Relaxed surfaces of TaV2 (I4/mmm)

Miller indices refer to the conventional cell with roughly a = 3.1 Å, c = 9.3 Å. A slab's termination, or an adsorbate's site, needn't be the most stable one. Unless it was free, the lattice is the bulk crystal's, which may come from another functional.

A (110) slab (4 Ta and 8 V atoms), relaxed in RPBE:
12
Lattice="4.4082 0 0 -2.2041 4.7618 0 0 0 21.5122" pbc="T T F"
Ta 0 0 7.537
V 2.204 1.719 7.586
V 0 3.043 7.586
Ta 2.204 0 9.644
V 0 1.672 9.637
V 2.204 3.09 9.637
Ta 0 0 11.868
V 2.204 1.672 11.875
V 0 3.09 11.875
V 0 1.719 13.926
V 2.204 3.043 13.926
Ta 2.204 0 13.975

A (110) slab with CO added as an adsorbate (1 C, 1 O, 12 Ta and 24 V atoms), relaxed in RPBE with the first 18 atoms held:
38
Lattice="-6.6123 4.7618 0 -6.6123 -4.7618 0 0 0 21.5122" pbc="T T F"
V -8.816 -3.043 6.336
V -4.408 -3.043 6.336
V -6.612 -1.719 6.336
Ta -8.816 0 6.287
Ta -4.408 0 6.287
Ta 0 0 6.287
V -6.612 1.719 6.336
V -8.816 3.043 6.336
V -4.408 3.043 6.336
V -6.612 -3.09 8.387
V -8.816 -1.672 8.387
V -4.408 -1.672 8.387
Ta -11.02 0 8.394
Ta -6.612 0 8.394
Ta -2.204 0 8.394
V -8.816 1.672 8.387
V -4.408 1.672 8.387
V -6.612 3.09 8.387
V -8.819 -3.149 10.555
V -4.396 -3.088 10.638
V -6.623 -1.685 10.647
Ta -13.198 0.006 10.614
Ta -4.437 -0.002 10.603
V -6.616 1.685 10.607
V -8.816 3.146 10.551
V -4.405 3.085 10.623
Ta -8.799 -0.016 10.706
V -6.535 -3.071 12.673
V -8.925 -1.973 12.745
V -4.452 -1.653 12.658
Ta -2.206 0 12.729
V -4.443 1.651 12.691
V -8.766 1.916 12.683
V -6.585 3.066 12.665
Ta -11.003 -0.008 12.777
Ta -6.648 0.031 12.823
C -8.876 0.042 13.355
O -8.061 -0.83 14.151

A (110) slab with CO added as an adsorbate (1 C, 1 O, 12 Ta and 24 V atoms), relaxed in RPBE with the first 18 atoms held:
38
Lattice="-6.6123 4.7618 0 -6.6123 -4.7618 0 0 0 21.5122" pbc="T T F"
V -8.816 -3.043 6.336
V -4.408 -3.043 6.336
V -6.612 -1.719 6.336
Ta -8.816 0 6.287
Ta -4.408 0 6.287
Ta 0 0 6.287
V -6.612 1.719 6.336
V -8.816 3.043 6.336
V -4.408 3.043 6.336
V -6.612 -3.09 8.387
V -8.816 -1.672 8.387
V -4.408 -1.672 8.387
Ta -11.02 0 8.394
Ta -6.612 0 8.394
Ta -2.204 0 8.394
V -8.816 1.672 8.387
V -4.408 1.672 8.387
V -6.612 3.09 8.387
V -8.807 -3.088 10.649
V -4.408 -3.079 10.623
V -6.61 -1.666 10.637
Ta -13.222 -0.001 10.627
Ta -8.818 0.006 10.632
Ta -4.415 0.014 10.589
V -6.628 1.673 10.627
V -8.817 3.093 10.637
V -4.412 3.073 10.6
V -8.849 -1.702 12.672
V -4.405 -1.652 12.711
Ta -6.609 0.019 12.708
Ta -2.214 0.02 12.715
V -8.794 1.712 12.731
V -4.416 1.711 12.662
V -6.633 3.055 12.678
V -6.655 -3.084 12.807
Ta -11.033 -0.048 12.763
C -5.141 -3.098 13.975
O -10.417 1.646 14.193
